HfCu3SeS3 (R3m)

HfCu3SeS3 was modelled from HfAg3S4 (P-43m; itself a constructed crystal) by replacing Ag by Cu, then replacing 25% of the S by Se in an ordered pattern.

The DFT code relaxed the cell in r2SCAN, with the DFT code's soft PAW datasets, plane waves to 500 eV, Gaussian smearing of 0.1 eV. A copy was also relaxed with the hybrid HSE06 and PBEsol.

Computing times, on virtual CPUs of a shared AMD EPYC server
Method | k-points | One run
r2SCAN | 7×7×7 | 81 s on 1 CPU
PBEsol | 7×7×7 | 61 s on 1 CPU
r2SCAN+SOC | 7×7×7 | 1.8 min on 2 CPUs
HSE06 | 6×6×6 | 78 s on 6 CPUs
One run is the wall time to compute the 8-atom cell from scratch, at fixed geometry with those k-points, plus any analysis of its bands, orbitals and charges, which differs between methods.

The formation energy's elemental references include the S8 molecule. HSE06 tends to make a metal's bands too wide and its moments too large, so a GGA is often nearer to measurement. The density of states is a broadened average over interpolated bands, and can be 20% or more from the value at the Fermi level itself.

The crystal is trigonal (R3m). Its primitive cell in JSON:
{"lattice_angstrom": [[5.5722, -0.0124, -0.0124], [-0.0124, 5.5722, -0.0124], [-0.0124, -0.0124, 5.5722]], "species": ["Se", "S", "S", "S", "Cu", "Cu", "Cu", "Hf"], "fractional": [[0.2364, 0.2364, 0.2364], [0.2589, 0.747, 0.747], [0.747, 0.747, 0.2589], [0.747, 0.2589, 0.747], [0.9964, 0.5088, 0.5088], [0.5088, 0.9964, 0.5088], [0.5088, 0.5088, 0.9964], [0.4967, 0.4967, 0.4967]]}

At 0 K, r2SCAN finds no imaginary vibration at the zone centre. Its r2SCAN energy of mixing from HfCu3S4 and HfCu3Se4 in the P-43m structure is −4 meV/atom.

Property | r2SCAN | HSE06 | PBEsol
Formation energy (eV/atom) | −0.700 | −0.665 | −0.588
Volume per atom (Å³) | 21.63 | 22.74 | 20.71
Bulk modulus (GPa) | n/a | n/a | 37
Density of states within 0.4 eV of E_F (states/eV per atom) | 0.71 | 0.62 | 0.69

It has no band gap in r2SCAN, and the states at the Fermi level are mainly Cu d and S p. It has none in HSE06 either.